Relaxed surfaces of MoO3 (P212121)

Miller indices refer to the conventional cell with roughly a = 7.4 Å, b = 12.8 Å, c = 7.6 Å. A slab's termination, or an adsorbate's site, needn't be the most stable one. Unless it was free, the lattice is the bulk crystal's, which may come from another functional.

A (001) slab (12 Mo and 36 O atoms), relaxed in r2SCAN:
48
Lattice="7.2989 0 0 0 12.749 0 0 0 22.4103" pbc="T T F"
O 3.6 3.31 5.811
O 7.219 9.641 5.846
O 1.948 12.73 5.822
Mo 3.584 3.359 7.472
Mo 7.174 9.745 7.506
Mo 2.057 12.746 7.483
O 0.568 1.396 7.817
O 3.191 1.419 7.782
O 5.538 2.791 7.791
O 1.803 3.655 7.832
O 4.27 5.084 7.775
O 6.683 7.689 7.77
O 5.366 9.977 7.848
O 3.141 11.332 7.833
O 0.499 11.41 7.809
O 1.801 9.127 7.856
O 6.853 4.988 8.044
O 4.122 7.715 8.062
Mo 7.26 3.015 8.304
Mo 5.667 6.334 8.349
Mo 3.533 9.39 8.345
O 1.724 0.022 9.878
O 3.748 3.166 9.88
O 0.004 9.388 9.911
O 7.278 3.009 10.004
O 5.571 6.413 10.046
O 3.533 9.564 10.037
Mo 3.749 3.016 11.574
Mo 0.035 9.395 11.612
Mo 1.623 12.717 11.574
O 3.148 1.343 11.9
O 0.452 11.362 11.913
O 0.58 1.321 12.114
O 5.476 2.746 12.059
O 1.913 3.605 12.066
O 4.144 4.953 12.069
O 6.783 5.029 12.109
O 4.098 7.792 12.133
O 6.722 7.78 12.111
O 1.759 9.163 12.11
O 5.489 10.033 12.078
O 3.033 11.463 12.136
Mo 0.109 3.366 12.41
Mo 5.227 6.375 12.422
Mo 3.707 9.745 12.439
O 0.065 3.258 14.069
O 5.334 6.35 14.083
O 3.689 9.687 14.1

A (001) slab with H added as an adsorbate (1 H, 12 Mo and 36 O atoms, net moment 1 μB), relaxed in r2SCAN with the first 21 atoms held:
49
Lattice="7.2989 0 0 0 12.749 0 0 0 22.4103" pbc="T T F"
O 3.6 3.31 5.811
O 7.219 9.641 5.846
O 1.948 12.73 5.822
Mo 3.584 3.359 7.472
Mo 7.174 9.745 7.506
Mo 2.057 12.746 7.483
O 0.568 1.396 7.817
O 3.191 1.419 7.782
O 5.538 2.791 7.791
O 1.803 3.655 7.832
O 4.27 5.084 7.775
O 6.683 7.689 7.77
O 5.366 9.977 7.848
O 3.141 11.332 7.833
O 0.499 11.41 7.809
O 1.801 9.127 7.856
O 6.853 4.988 8.044
O 4.122 7.715 8.062
Mo 7.26 3.015 8.304
Mo 5.667 6.334 8.349
Mo 3.533 9.39 8.345
O 1.753 0.067 9.858
O 3.757 3.17 9.895
O 7.273 9.428 9.917
O 7.285 3.01 10.001
O 5.564 6.398 10.044
O 3.537 9.544 10.042
Mo 1.658 0.038 11.554
Mo 3.79 3.056 11.592
Mo 7.255 9.394 11.621
O 0.605 11.403 11.941
O 3.149 1.346 11.971
O 5.497 2.683 12.043
O 0.542 1.345 12.08
O 1.922 3.588 12.103
O 4.167 4.886 12.103
O 6.805 4.975 12.076
O 6.803 7.704 12.067
O 5.565 10.035 12.088
O 3.237 11.55 12.116
O 4.169 7.709 12.158
O 1.763 9.186 12.158
H 4.051 12.071 12.17
Mo 0.143 3.303 12.427
Mo 5.37 6.297 12.445
Mo 3.636 9.488 12.467
O 0.063 3.224 14.089
O 5.457 6.307 14.103
O 3.676 9.569 14.12

A (001) slab with H added as an adsorbate (1 H, 12 Mo and 36 O atoms, net moment 1 μB), relaxed in r2SCAN with the first 21 atoms held:
49
Lattice="7.2989 0 0 0 12.749 0 0 0 22.4103" pbc="T T F"
O 3.6 3.31 5.811
O 7.219 9.641 5.846
O 1.948 12.73 5.822
Mo 3.584 3.359 7.472
Mo 7.174 9.745 7.506
Mo 2.057 12.746 7.483
O 0.568 1.396 7.817
O 3.191 1.419 7.782
O 5.538 2.791 7.791
O 1.803 3.655 7.832
O 4.27 5.084 7.775
O 6.683 7.689 7.77
O 5.366 9.977 7.848
O 3.141 11.332 7.833
O 0.499 11.41 7.809
O 1.801 9.127 7.856
O 6.853 4.988 8.044
O 4.122 7.715 8.062
Mo 7.26 3.015 8.304
Mo 5.667 6.334 8.349
Mo 3.533 9.39 8.345
O 1.765 0.005 9.875
O 3.767 3.194 9.863
O 7.252 9.389 9.868
O 7.282 3.005 10.003
O 5.58 6.418 10.047
O 3.524 9.559 10.04
Mo 3.771 3.034 11.558
Mo 7.284 9.444 11.565
Mo 1.666 12.69 11.575
O 3.171 1.365 11.866
O 0.366 11.374 11.865
O 5.503 2.734 12.044
O 1.911 3.599 12.054
O 4.141 4.934 12.084
O 6.786 5.034 12.13
O 4.092 7.779 12.13
O 6.635 7.885 12.146
O 1.686 9.132 12.093
O 5.437 10.249 12.083
H 5.505 11.215 12.086
O 0.624 1.301 12.153
O 2.978 11.483 12.173
Mo 0.123 3.346 12.415
Mo 5.254 6.351 12.438
Mo 3.515 9.587 12.491
O 0.083 3.246 14.076
O 5.328 6.358 14.098
O 3.562 9.568 14.145

A (001) slab with H added as an adsorbate (1 H, 12 Mo and 36 O atoms, net moment 1 μB), relaxed in r2SCAN with the first 21 atoms held:
49
Lattice="7.2989 0 0 0 12.749 0 0 0 22.4103" pbc="T T F"
O 3.6 3.31 5.811
O 7.219 9.641 5.846
O 1.948 12.73 5.822
Mo 3.584 3.359 7.472
Mo 7.174 9.745 7.506
Mo 2.057 12.746 7.483
O 0.568 1.396 7.817
O 3.191 1.419 7.782
O 5.538 2.791 7.791
O 1.803 3.655 7.832
O 4.27 5.084 7.775
O 6.683 7.689 7.77
O 5.366 9.977 7.848
O 3.141 11.332 7.833
O 0.499 11.41 7.809
O 1.801 9.127 7.856
O 6.853 4.988 8.044
O 4.122 7.715 8.062
Mo 7.26 3.015 8.304
Mo 5.667 6.334 8.349
Mo 3.533 9.39 8.345
O 1.812 0.01 9.872
O 3.702 3.257 9.89
O 7.251 9.397 9.889
O 7.257 2.99 10.005
O 5.606 6.42 10.046
O 3.525 9.547 10.038
Mo 3.686 3.316 11.589
Mo 7.282 9.496 11.585
Mo 1.709 12.641 11.564
O 0.386 11.347 11.849
O 3.254 1.264 12.036
O 4.128 5.055 11.991
O 0.612 1.244 12.147
O 5.382 2.726 12.129
O 1.913 3.51 12.067
O 1.697 9.148 12.084
O 5.447 10.013 12.084
O 2.98 11.418 12.111
H 4.085 0.793 12.185
O 6.763 4.97 12.169
O 4.114 7.762 12.167
O 6.712 7.797 12.167
Mo 3.682 9.505 12.442
Mo 0.027 3.102 12.476
Mo 5.553 6.318 12.466
O 0.042 3.093 14.13
O 5.453 6.292 14.125
O 3.628 9.586 14.104

A (001) slab (12 Mo and 36 O atoms), relaxed in r2SCAN with the first 21 atoms held:
48
Lattice="7.2989 0 0 0 12.749 0 0 0 22.4103" pbc="T T F"
O 3.6 3.31 5.811
O 7.219 9.641 5.846
O 1.948 12.73 5.822
Mo 3.584 3.359 7.472
Mo 7.174 9.745 7.506
Mo 2.057 12.746 7.483
O 0.568 1.396 7.817
O 3.191 1.419 7.782
O 5.538 2.791 7.791
O 1.803 3.655 7.832
O 4.27 5.084 7.775
O 6.683 7.689 7.77
O 5.366 9.977 7.848
O 3.141 11.332 7.833
O 0.499 11.41 7.809
O 1.801 9.127 7.856
O 6.853 4.988 8.044
O 4.122 7.715 8.062
Mo 7.26 3.015 8.304
Mo 5.667 6.334 8.349
Mo 3.533 9.39 8.345
O 3.652 3.307 9.898
O 7.23 9.537 9.902
O 1.946 12.731 9.889
O 7.257 2.974 10.003
O 5.608 6.405 10.047
O 3.518 9.524 10.041
Mo 3.601 3.327 11.598
Mo 7.19 9.695 11.596
Mo 2.033 12.746 11.586
O 3.191 1.353 11.943
O 0.496 11.365 11.916
O 5.448 9.958 12.015
O 5.43 2.68 12.125
O 1.865 3.549 12.051
O 4.226 4.95 12.051
O 6.852 4.906 12.107
O 4.171 7.66 12.143
O 1.719 9.096 12.14
O 3.068 11.376 12.091
O 0.606 1.239 12.162
O 6.812 7.774 12.155
Mo 7.219 2.953 12.445
Mo 5.738 6.331 12.437
Mo 3.526 9.323 12.422
O 7.271 3.039 14.103
O 5.617 6.287 14.096
O 3.617 9.472 14.078
